Relaxed structures from a DFT study of these cases:
- an O vacancy near the interface of amorphous Al2O3 on amorphous InGa3Zn2O8
- an O vacancy with added 2 H near the interface of amorphous Al2O3 on amorphous InGa3Zn2O8

They can include metastable forms and reference structures, such as a clean host or a free molecule. Learned potentials proposed many of the starting structures, and made any amorphous part.

A periodic cell (Al52Ga30H2In10O157Zn20), relaxed in r2SCAN:
271
Lattice="11 0 0 0 11 0 0 0 25.3497" pbc="T T T"
Ga 8.361 3.93 0.229
O 7.877 9.394 0.19
O 0.286 9.912 0.268
In 2.503 3.908 0.451
O 5.579 7.186 0.645
Zn 7.596 0.355 0.731
Zn 3.608 0.673 0.697
Ga 9.587 9.102 0.917
Ga 5.531 5.232 0.96
Ga 3.45 7.355 0.99
O 3.677 5.477 1.144
O 8.957 5.49 1.117
O 5.791 3.202 1.199
O 1.526 7.739 1.177
In 10.998 6.202 1.261
O 8.973 2.835 1.59
O 2.995 2.285 1.665
Zn 10.914 2.859 1.71
O 3.299 10.07 1.694
O 0.355 0.98 1.772
Zn 1.438 9.719 1.902
O 8.985 10.569 2.109
O 6.264 0.362 2.162
O 0.812 4.452 2.286
O 9.86 7.81 2.306
Ga 6.025 2.103 2.62
Zn 8.296 6.409 2.739
O 6.005 5.519 2.783
O 3.946 7.809 2.769
O 7.243 8.016 3.015
Ga 10.268 0.38 3.182
Zn 8.712 3.663 3.285
Ga 5.631 7.289 3.352
Ga 3.859 9.845 3.422
Ga 2.814 2.012 3.45
In 7.287 10.023 3.455
O 0.372 9.832 3.591
O 0.933 6.718 3.803
O 4.632 2.548 3.857
O 7.271 2.473 3.924
Zn 4.77 4.586 3.904
Ga 10.696 8.073 3.947
Ga 1.258 4.812 4.049
O 2.869 0.33 4.09
O 9.98 1.914 4.241
O 8.722 5.261 4.277
Zn 2.774 7.137 4.292
O 5.425 9.752 4.372
O 1.738 2.952 4.559
O 3.092 5.226 4.658
O 8.691 10.712 4.883
O 2.969 8.897 5.019
Zn 1.617 10.324 5.102
Ga 8.287 1.547 5.205
O 5.209 7.209 5.172
Ga 5.446 2.45 5.573
O 5.88 4.259 5.618
O 10.034 8.015 5.629
Zn 10.679 2.93 5.834
O 0.493 4.726 5.785
Ga 4.651 8.85 5.957
O 6.627 1.139 6.082
In 7.81 5.005 6.179
Zn 4.823 5.848 6.42
O 8.725 2.897 6.497
In 2.417 3.897 6.512
Zn 10.718 6.338 6.57
O 3.987 2.417 6.727
In 9.089 9.583 6.672
O 0.602 10.325 6.692
O 4.528 10.443 6.983
O 7.047 9.149 7.153
O 0.918 2.489 7.402
Ga 6.315 10.823 7.382
O 9.162 5.783 7.502
O 1.29 7.061 7.475
Zn 1.606 0.678 7.59
O 6.325 5.976 7.684
O 4.23 8.025 7.749
O 3.639 5.088 7.753
Ga 0.851 8.778 7.759
O 8.745 0.253 8.077
Ga 4.396 1.91 8.444
In 7.986 2.249 8.482
O 10.111 8.907 8.474
Zn 2.874 6.736 8.581
Ga 3.855 9.762 8.649
O 6.08 1.174 8.696
In 6.192 7.825 8.747
O 3.093 0.706 8.865
Ga 5.431 4.814 8.974
O 2.059 9.387 8.963
Ga 0.31 2.704 9.163
O 7.099 3.998 9.229
Zn 8.759 5.114 9.228
O 9.619 3.25 9.563
O 5.458 9.682 9.632
O 0.172 0.884 9.743
O 4.44 3.277 9.678
O 1.522 3.941 9.828
Ga 9.526 10.939 9.778
Ga 9.515 7.951 9.905
O 4.865 6.298 9.983
O 7.763 7.46 10.046
Zn 1.808 10.963 10.27
Zn 6.27 0.226 10.544
O 10.001 6.261 10.466
O 8.158 1.01 10.603
Ga 2.985 3.278 10.782
O 2.202 6.883 10.751
O 9.827 9.493 11.023
In 0.692 5.357 11.209
O 2.943 9.832 11.336
O 2.369 1.694 11.498
Ga 3.963 6.35 11.558
In 9.106 2.618 11.657
Zn 8.013 6.377 11.676
O 3.31 4.626 12.043
Ga 2.137 8.371 11.961
O 5.269 1.008 12.05
O 10.951 3.504 12.155
O 8.196 4.526 12.178
O 6.058 6.874 12.447
Zn 3.578 0.232 12.478
Ga 0.985 1.526 12.763
O 10.19 1.071 12.877
Ga 9.852 9.16 12.86
O 3.479 7.488 12.99
O 8.505 7.852 13.03
H 5.99 6.177 13.114
O 0.605 8.345 13.062
O 0.594 5.652 13.339
Ga 6.113 1.84 13.391
O 1.884 0.04 13.516
O 5.785 3.682 13.569
Ga 6.793 8.318 13.592
O 7.946 2.271 13.708
Al 7.527 4.091 13.706
Zn 3.901 4.084 13.752
O 6.582 10.095 13.806
Al 0.223 4.039 13.887
O 1.443 2.759 14.031
Al 0.684 7.07 14.317
O 9.71 10.02 14.49
Ga 9.432 0.927 14.617
H 9.656 3.996 14.592
O 7.478 5.534 14.773
Al 3.737 7.502 14.799
O 4.2 5.698 15.011
O 5.509 1.392 15.141
O 5.796 7.596 15.083
O 3.386 9.289 15.117
Al 2.019 10.467 15.142
O 2.094 6.817 15.296
O 10.328 7.277 15.387
Al 6.47 10.879 15.354
O 3.285 3.447 15.577
Al 5.848 5.783 15.685
Al 8.736 6.526 15.732
O 10.568 1.957 15.837
Al 1.54 2.498 15.817
O 0.802 4.29 15.83
O 8.072 0.395 15.928
Al 2.533 5.154 15.883
Al 9.98 8.999 15.987
O 2.339 0.94 16.065
O 8.265 8.245 16.082
O 0.712 9.653 16.063
Al 4.802 2.704 16.198
Al 9.925 3.562 16.459
O 5.863 4.117 16.493
O 5.759 9.801 16.524
O 9.066 5.151 16.822
Al 6.613 8.227 16.762
Al 4.099 9.343 16.759
O 8.2 2.862 16.953
O 4.145 7.623 17.04
O 6.792 6.367 17.154
Al 7.414 4.401 17.347
Al 8.046 1.21 17.506
O 2.648 5.301 17.623
O 4.385 1.948 17.691
O 2.958 10.187 17.672
O 1.626 2.587 17.772
Al 1.214 9.624 17.792
Al 2.768 1.016 17.939
O 10.277 9.121 18.113
O 10.411 3.474 18.238
Al 2.955 6.973 18.173
O 1.492 7.95 18.235
O 6.62 0.604 18.337
Al 1.313 4.337 18.416
O 9.472 0.828 18.477
O 6.939 8.524 18.482
O 0.996 0.23 18.587
Al 0.027 1.811 18.575
O 0.216 5.718 18.59
Al 7.354 6.825 18.945
Al 9.569 5.053 19.012
Al 10.857 7.428 18.965
O 7.646 4.774 19.061
O 9.101 6.856 19.06
Al 5.226 1.542 19.235
Al 6.466 10.037 19.438
Al 9.567 10.263 19.354
O 4.793 9.342 19.62
O 3.476 0.927 19.69
O 3.557 6.784 19.794
O 6.079 2.894 20.13
O 1.99 4.251 20.11
O 6.05 6.411 20.069
O 8.076 10.118 20.223
O 0.582 1.917 20.268
Al 1.101 0.163 20.493
Al 6.223 4.678 20.547
O 5.799 0.444 20.627
Al 5.005 7.824 20.627
O 2.182 9.732 20.573
O 9.897 4.699 20.71
O 0.287 7.481 20.684
Al 3.866 10.441 20.691
O 10.55 10.343 20.778
Al 3.048 5.501 20.867
Al 1.41 3.032 21.292
O 4.467 4.573 21.381
Al 6.676 1.787 21.503
Al 1.821 8.164 21.548
O 6.383 8.617 21.503
Al 0.152 5.827 21.592
O 3.698 8.246 21.867
Al 7.722 9.596 21.892
O 8.352 2.355 21.961
O 7.278 4.887 22.026
O 1.912 6.272 21.961
Al 8.951 4.212 22.162
O 1.122 0.416 22.277
O 2.789 2.447 22.272
O 0.533 4.009 22.424
O 4.009 10.931 22.484
Al 10.726 10.199 22.608
Al 4.228 3.391 22.684
O 9.2 9.068 22.715
O 7.198 0.133 22.823
O 5.716 2.458 22.842
O 9.859 6.039 22.786
O 0.915 8.846 23.033
Al 2.588 0.825 23.069
O 5.083 6.405 23.308
Al 6.652 5.783 23.44
Al 8.555 1.404 23.476
Al 4.297 7.921 23.475
Al 5.471 10.827 23.529
Al 9.326 7.487 23.563
O 10.042 0.496 23.867
O 9.326 3.741 23.934
O 7.648 7.134 24.023
Al 0.09 3.975 24.098
O 5.489 9.151 24.095
O 4.112 3.509 24.433
O 2.968 8.026 24.616
O 2.162 0.557 24.713
Al 5.762 2.607 24.78
O 6.693 4.596 24.812
Al 1.14 8.404 24.785
O 5.16 0.881 24.893
O 7.578 1.925 24.862
O 0.969 5.189 24.995
O 10.353 7.72 24.983
O 0.565 2.602 25.092
Al 6.662 8.22 25.066
Al 0.458 0.763 25.256

A periodic cell (Al52Ga30H2In10O157Zn20, charge +1, net moment 1 μB), relaxed in r2SCAN:
271
Lattice="11 0 0 0 11 0 0 0 25.3497" pbc="T T T"
Ga 8.365 3.904 0.244
O 7.875 9.381 0.224
O 0.286 9.905 0.289
In 2.516 3.902 0.453
Zn 7.579 0.334 0.732
Zn 3.614 0.672 0.7
O 5.601 7.19 0.711
Ga 9.589 9.091 0.935
Ga 5.544 5.234 0.969
Ga 3.442 7.341 1.013
O 5.804 3.196 1.217
O 3.688 5.467 1.171
O 8.952 5.462 1.161
O 1.52 7.726 1.204
In 10.988 6.191 1.268
O 8.979 2.817 1.622
O 2.999 2.286 1.682
Zn 10.923 2.862 1.714
O 3.299 10.087 1.725
O 0.363 0.983 1.779
Zn 1.445 9.704 1.908
O 8.982 10.555 2.14
O 6.272 0.352 2.187
O 0.793 4.455 2.327
O 9.86 7.794 2.329
Ga 6.039 2.095 2.628
O 6.011 5.513 2.804
Zn 8.296 6.403 2.768
O 3.931 7.811 2.79
O 7.252 8 3.093
Ga 10.283 0.373 3.171
Zn 8.69 3.679 3.283
Ga 5.62 7.287 3.349
Ga 3.851 9.851 3.449
Ga 2.822 2.007 3.461
In 7.284 10.012 3.476
O 0.373 9.825 3.598
O 4.644 2.544 3.865
Zn 4.766 4.578 3.897
O 0.939 6.71 3.866
O 7.275 2.461 3.952
Ga 10.702 8.068 3.962
O 2.867 0.337 4.126
Ga 1.264 4.807 4.079
O 10.003 1.865 4.279
O 8.725 5.245 4.31
Zn 2.782 7.134 4.327
O 5.417 9.758 4.398
O 1.751 2.941 4.581
O 3.103 5.21 4.68
O 8.664 10.688 4.925
O 2.945 8.909 5.04
Zn 1.597 10.345 5.115
Ga 8.309 1.529 5.216
O 5.163 7.219 5.174
Ga 5.489 2.455 5.56
O 5.902 4.265 5.619
O 10.023 7.995 5.634
Zn 10.709 2.897 5.849
O 0.516 4.691 5.825
Ga 4.614 8.851 5.974
O 6.65 1.146 6.109
In 7.81 4.993 6.208
Zn 4.8 5.845 6.406
O 8.756 2.867 6.513
In 2.439 3.86 6.525
Zn 10.737 6.322 6.576
O 4.045 2.437 6.729
In 9.119 9.577 6.688
O 0.524 10.299 6.661
O 4.533 10.448 6.988
O 7.083 9.163 7.195
O 0.953 2.435 7.421
O 1.347 7.046 7.421
Ga 6.311 10.814 7.378
O 9.188 5.742 7.495
Zn 1.529 0.567 7.715
O 3.639 5.084 7.748
O 6.312 6.001 7.653
Ga 0.851 8.734 7.717
O 4.207 8.046 7.784
O 8.826 0.25 8.092
Ga 4.439 1.921 8.441
O 10.123 8.823 8.442
In 8.029 2.229 8.49
O 6.121 1.171 8.692
Zn 2.878 6.709 8.671
Ga 3.854 9.789 8.665
In 6.171 7.826 8.754
O 2.011 9.56 8.832
O 3.139 0.745 8.88
Ga 5.435 4.829 8.941
O 7.117 3.999 9.116
Ga 0.357 2.721 9.175
Zn 8.752 5.138 9.248
O 9.656 3.245 9.555
O 5.48 9.7 9.62
O 0.217 0.886 9.72
O 4.495 3.29 9.663
O 1.593 3.943 9.794
Ga 9.561 10.96 9.797
Ga 9.504 7.912 9.887
O 4.853 6.299 9.96
O 7.77 7.362 9.972
Zn 1.874 0.039 10.315
O 10.01 6.235 10.427
Zn 6.302 0.234 10.533
O 8.198 1.04 10.578
O 2.062 6.948 10.55
Ga 3.058 3.33 10.795
O 9.789 9.485 10.966
In 0.745 5.404 11.133
O 2.955 9.794 11.261
O 2.426 1.724 11.475
In 9.176 2.651 11.67
Zn 7.875 6.357 11.704
Ga 4.439 6.348 11.753
Ga 2.165 8.283 11.835
O 5.268 0.962 12.012
O 3.474 4.682 12.009
O 0.038 3.571 12.104
O 8.17 4.483 12.137
O 6.082 6.879 12.419
Zn 3.624 0.13 12.478
O 10.274 1.106 12.805
Ga 1.068 1.52 12.765
Ga 9.851 9.117 12.808
O 3.491 7.499 12.922
O 8.497 7.855 12.967
O 0.623 8.359 12.97
O 0.847 5.71 13.237
Ga 6.115 1.775 13.366
O 1.944 0.026 13.498
Ga 6.732 8.254 13.513
O 7.951 2.136 13.554
O 5.782 3.601 13.564
Al 7.477 4.114 13.686
Al 0.445 4.116 13.818
Zn 3.905 4.066 13.752
O 6.575 10.053 13.772
O 1.588 2.77 13.972
H 9.763 4.157 14.347
Al 0.746 7.105 14.257
O 9.704 10.048 14.396
Ga 9.387 0.955 14.518
O 7.459 5.628 14.687
Al 3.76 7.545 14.735
H 8.883 3.767 14.777
O 4.19 5.726 14.962
O 5.521 1.354 15.12
O 5.763 7.634 15.078
O 3.411 9.322 15.1
Al 2.027 10.483 15.15
O 2.124 6.912 15.296
O 10.326 7.283 15.265
Al 6.488 10.839 15.319
O 3.339 3.462 15.589
Al 5.859 5.821 15.595
O 10.493 2.067 15.699
O 0.93 4.365 15.696
Al 8.74 6.522 15.668
Al 1.602 2.587 15.79
O 8.082 0.391 15.906
Al 2.585 5.226 15.861
Al 9.967 9.005 15.875
O 0.681 9.671 16.041
O 2.289 0.977 16.056
O 8.284 8.241 16.074
Al 4.845 2.697 16.175
O 5.874 4.142 16.413
Al 9.736 3.454 16.546
O 5.779 9.81 16.526
Al 4.115 9.356 16.75
O 9.034 5.115 16.751
Al 6.609 8.221 16.757
O 8.085 2.828 17.072
O 6.789 6.364 17.13
O 4.193 7.655 17.087
Al 7.36 4.441 17.347
Al 8.022 1.149 17.52
O 2.68 5.336 17.613
O 2.94 10.202 17.626
O 4.401 1.949 17.673
O 1.604 2.632 17.757
Al 1.188 9.624 17.785
Al 2.762 1.027 17.922
O 10.343 3.442 18.245
Al 2.989 7.003 18.184
O 1.508 7.95 18.229
O 10.315 9.113 18.168
O 6.605 0.565 18.359
Al 1.375 4.368 18.418
O 9.479 0.801 18.466
O 6.952 8.521 18.48
O 1.01 0.249 18.59
Al 0.025 1.816 18.605
O 0.218 5.691 18.579
Al 7.362 6.824 18.938
Al 9.572 5.04 19.033
O 9.115 6.839 19.049
Al 10.873 7.421 18.959
O 7.637 4.798 19.061
Al 5.228 1.541 19.231
Al 6.471 10.025 19.443
Al 9.574 10.245 19.372
O 4.799 9.345 19.64
O 3.482 0.935 19.676
O 3.559 6.795 19.816
O 6.077 2.903 20.135
O 2.015 4.258 20.119
O 6.057 6.424 20.079
O 8.077 10.108 20.241
O 0.595 1.923 20.285
Al 1.111 0.163 20.503
O 5.793 0.453 20.648
Al 6.229 4.691 20.553
Al 5.007 7.829 20.641
O 2.2 9.74 20.593
O 9.902 4.692 20.729
O 0.304 7.466 20.683
Al 3.883 10.465 20.696
O 10.555 10.352 20.796
Al 3.059 5.514 20.891
Al 1.427 3.039 21.301
O 4.48 4.591 21.411
Al 6.671 1.801 21.505
O 6.377 8.611 21.542
Al 0.16 5.828 21.605
Al 1.832 8.161 21.556
O 3.702 8.225 21.893
Al 7.725 9.588 21.907
O 8.35 2.352 21.982
O 7.282 4.888 22.04
O 1.916 6.269 21.988
Al 8.953 4.207 22.179
O 1.126 0.417 22.293
O 2.802 2.447 22.284
O 0.547 4.009 22.438
O 4.014 10.929 22.502
Al 10.733 10.197 22.618
Al 4.237 3.394 22.698
O 9.206 9.066 22.732
O 9.871 6.039 22.803
O 7.205 0.118 22.853
O 5.725 2.46 22.862
O 0.918 8.839 23.049
Al 2.593 0.824 23.079
O 5.086 6.397 23.393
Al 8.549 1.381 23.484
Al 6.659 5.777 23.457
Al 4.295 7.916 23.5
Al 5.476 10.815 23.542
Al 9.331 7.485 23.574
O 10.047 0.491 23.888
O 9.334 3.752 23.956
O 7.656 7.126 24.047
Al 0.098 3.977 24.107
O 5.484 9.145 24.129
O 4.12 3.5 24.452
O 2.968 8.023 24.649
O 2.167 0.556 24.727
Al 5.771 2.602 24.791
O 6.702 4.589 24.834
Al 1.139 8.395 24.799
O 5.18 0.872 24.916
O 7.592 1.923 24.883
O 0.976 5.182 25.021
O 10.351 7.711 25.006
O 0.573 2.603 25.108
Al 6.661 8.207 25.083
Al 0.46 0.759 25.259

A periodic cell (Al52Ga30H2In10O157Zn20, charge +1, net moment 1 μB), relaxed in r2SCAN:
271
Lattice="11 0 0 0 11 0 0 0 25.3497" pbc="T T T"
Ga 8.359 3.908 0.246
O 7.865 9.381 0.228
O 0.277 9.904 0.284
In 2.513 3.908 0.441
Zn 7.557 0.332 0.731
Zn 3.601 0.684 0.695
O 5.605 7.191 0.73
Ga 9.582 9.094 0.931
Ga 5.541 5.236 0.972
Ga 3.432 7.342 1.014
O 5.795 3.2 1.219
O 3.682 5.47 1.172
O 8.94 5.465 1.176
O 1.51 7.728 1.204
In 10.976 6.192 1.262
O 8.973 2.826 1.629
O 2.99 2.299 1.682
Zn 10.92 2.869 1.704
O 3.293 10.095 1.72
O 0.355 0.988 1.767
Zn 1.44 9.712 1.899
O 8.974 10.557 2.143
O 6.267 0.367 2.201
O 0.779 4.465 2.335
O 9.856 7.801 2.328
Ga 6.035 2.111 2.639
O 6.005 5.515 2.812
Zn 8.295 6.413 2.784
O 3.922 7.82 2.789
O 7.249 8.006 3.114
Ga 10.277 0.387 3.16
Zn 8.688 3.699 3.284
Ga 5.614 7.293 3.339
Ga 3.851 9.866 3.442
Ga 2.821 2.031 3.463
In 7.279 10.02 3.48
O 0.372 9.842 3.593
O 4.641 2.567 3.879
Zn 4.76 4.598 3.915
O 0.937 6.723 3.876
O 7.267 2.485 3.965
Ga 10.705 8.086 3.953
O 2.878 0.358 4.117
Ga 1.255 4.82 4.085
O 10.002 1.872 4.278
O 8.719 5.254 4.331
Zn 2.779 7.147 4.334
O 5.41 9.777 4.403
O 1.747 2.954 4.592
O 3.095 5.221 4.702
O 8.647 10.708 4.934
O 2.934 8.928 5.037
Zn 1.601 10.382 5.101
Ga 8.308 1.551 5.218
O 5.143 7.233 5.169
Ga 5.482 2.482 5.576
O 5.891 4.292 5.643
O 10.023 8.022 5.625
Zn 10.716 2.905 5.848
O 0.509 4.708 5.832
Ga 4.601 8.865 5.97
O 6.65 1.182 6.136
In 7.805 4.998 6.234
Zn 4.79 5.88 6.424
O 8.768 2.877 6.522
In 2.437 3.885 6.537
Zn 10.731 6.349 6.558
In 9.111 9.597 6.684
O 0.557 10.334 6.661
O 4.042 2.46 6.754
O 4.513 10.456 6.993
O 7.071 9.19 7.187
O 0.949 2.471 7.44
O 1.355 7.061 7.399
Ga 6.287 10.831 7.374
O 9.182 5.791 7.51
Zn 1.519 0.604 7.739
O 6.306 6.046 7.668
Ga 0.887 8.761 7.684
O 3.64 5.108 7.782
O 4.194 8.049 7.793
O 8.851 0.245 8.111
O 10.155 8.827 8.39
Ga 4.436 1.931 8.465
In 8.018 2.196 8.491
O 6.106 1.16 8.716
Zn 2.841 6.727 8.69
In 6.168 7.863 8.747
Ga 3.844 9.797 8.675
O 3.13 0.754 8.894
Ga 5.427 4.85 8.933
O 2.014 9.536 8.871
O 7.102 3.993 9.01
Ga 0.33 2.725 9.193
Zn 8.804 5.039 9.207
O 9.626 3.221 9.581
O 5.455 9.707 9.64
O 0.24 0.884 9.703
O 4.485 3.31 9.683
O 1.535 3.958 9.841
Ga 9.534 7.951 9.824
Ga 9.578 10.984 9.829
O 4.903 6.304 10.02
O 7.765 7.571 10.01
Zn 1.882 0.03 10.345
O 9.968 6.256 10.432
Zn 6.299 0.222 10.575
O 8.194 1.034 10.584
O 2.015 6.925 10.58
Ga 3.026 3.333 10.783
O 9.861 9.482 10.959
In 0.7 5.389 11.223
O 2.967 9.792 11.299
O 2.433 1.733 11.487
Zn 8.125 6.413 11.539
In 9.092 2.623 11.779
Ga 4.44 6.241 11.784
Ga 2.202 8.262 11.851
O 8.054 4.508 12.004
O 3.35 4.683 12.025
O 5.32 0.974 12.072
O 10.905 3.59 12.166
Zn 3.688 0.122 12.502
O 6.156 6.421 12.609
O 10.347 1.04 12.795
Ga 1.104 1.519 12.794
Ga 9.885 9.106 12.798
O 3.583 7.478 12.904
O 8.521 7.803 12.935
O 0.654 8.333 12.993
Al 6.93 4.856 13.278
O 0.662 5.677 13.331
Ga 6.179 1.889 13.385
O 5.64 3.658 13.422
O 2.005 0.045 13.513
O 8.015 1.798 13.504
Ga 6.812 8.117 13.634
Zn 3.723 3.966 13.757
O 6.565 9.91 13.78
Al 0.25 4.075 13.908
O 1.551 2.832 13.98
H 7.908 3.401 14.347
Al 0.702 7.101 14.306
O 9.716 9.98 14.4
Ga 9.432 0.872 14.518
H 9.72 4.032 14.595
Al 3.758 7.499 14.74
O 7.41 5.712 14.769
O 4.175 5.678 14.996
O 5.567 1.38 15.108
O 5.709 7.61 15.109
O 3.391 9.271 15.098
Al 2.04 10.46 15.148
O 2.115 6.857 15.277
O 10.315 7.287 15.347
Al 6.505 10.814 15.273
O 3.311 3.427 15.618
O 10.579 1.958 15.724
Al 5.794 5.822 15.746
Al 8.728 6.522 15.73
Al 1.572 2.522 15.81
O 0.868 4.304 15.808
O 8.106 0.302 15.914
Al 2.558 5.183 15.889
Al 9.954 9.011 15.945
O 8.244 8.248 16.049
O 0.69 9.665 16.035
O 2.335 0.945 16.05
Al 4.843 2.679 16.189
Al 9.877 3.519 16.4
O 5.864 4.125 16.476
O 5.762 9.821 16.514
Al 4.108 9.331 16.739
O 9.037 5.122 16.785
Al 6.601 8.244 16.777
O 8.187 2.811 16.936
O 4.179 7.63 17.101
O 6.774 6.391 17.179
Al 7.415 4.361 17.327
Al 8.054 1.155 17.473
O 2.659 5.318 17.631
O 2.95 10.178 17.637
O 4.406 1.925 17.678
O 1.628 2.582 17.768
Al 1.197 9.618 17.772
Al 2.774 1.007 17.928
O 10.275 9.11 18.107
O 10.396 3.452 18.19
Al 2.966 6.987 18.197
O 1.49 7.947 18.226
O 6.634 0.598 18.35
Al 1.322 4.334 18.398
O 9.478 0.802 18.466
O 6.961 8.543 18.487
O 1.004 0.222 18.585
Al 0.025 1.803 18.573
O 0.209 5.7 18.576
Al 7.351 6.825 18.933
O 7.639 4.752 19.044
Al 9.563 5.029 18.995
O 9.1 6.837 19.039
Al 10.855 7.415 18.95
Al 5.235 1.54 19.232
Al 6.477 10.054 19.425
Al 9.559 10.242 19.357
O 3.487 0.92 19.681
O 4.819 9.341 19.658
O 3.552 6.79 19.821
O 6.067 2.899 20.141
O 1.987 4.246 20.107
O 6.058 6.415 20.075
O 8.071 10.098 20.247
O 0.579 1.906 20.267
Al 1.102 0.149 20.488
Al 6.23 4.682 20.543
O 5.805 0.451 20.641
O 2.199 9.728 20.591
O 9.889 4.688 20.703
O 0.291 7.471 20.672
Al 5.012 7.821 20.652
Al 3.878 10.452 20.698
O 10.553 10.324 20.776
Al 3.041 5.495 20.875
Al 1.404 3.026 21.287
O 4.469 4.588 21.406
Al 6.669 1.802 21.506
Al 0.144 5.823 21.575
Al 1.826 8.15 21.55
O 6.375 8.573 21.587
O 3.696 8.216 21.897
Al 7.713 9.575 21.91
O 8.347 2.347 21.987
O 7.277 4.882 22.036
O 1.899 6.257 21.971
Al 8.955 4.208 22.169
O 1.115 0.406 22.28
O 2.785 2.445 22.276
O 0.516 3.991 22.425
O 4.012 10.928 22.5
Al 10.726 10.184 22.604
Al 4.226 3.388 22.689
O 9.2 9.061 22.732
O 9.861 6.036 22.782
O 7.197 0.108 22.859
O 5.717 2.454 22.861
O 0.912 8.831 23.044
Al 2.582 0.819 23.067
O 5.08 6.391 23.417
Al 8.539 1.368 23.483
Al 6.655 5.772 23.454
Al 4.292 7.912 23.502
Al 5.469 10.811 23.549
Al 9.325 7.477 23.566
O 10.042 0.486 23.881
O 9.323 3.768 23.96
Al 0.088 3.977 24.099
O 7.655 7.117 24.054
O 5.471 9.143 24.145
O 4.111 3.495 24.445
O 2.961 8.019 24.65
O 2.158 0.557 24.718
Al 5.767 2.604 24.789
O 6.695 4.585 24.835
Al 1.132 8.391 24.794
O 5.178 0.872 24.922
O 7.589 1.921 24.884
O 0.968 5.181 25.016
O 10.344 7.706 25.001
O 0.564 2.605 25.102
Al 6.655 8.201 25.084
Al 0.449 0.76 25.247
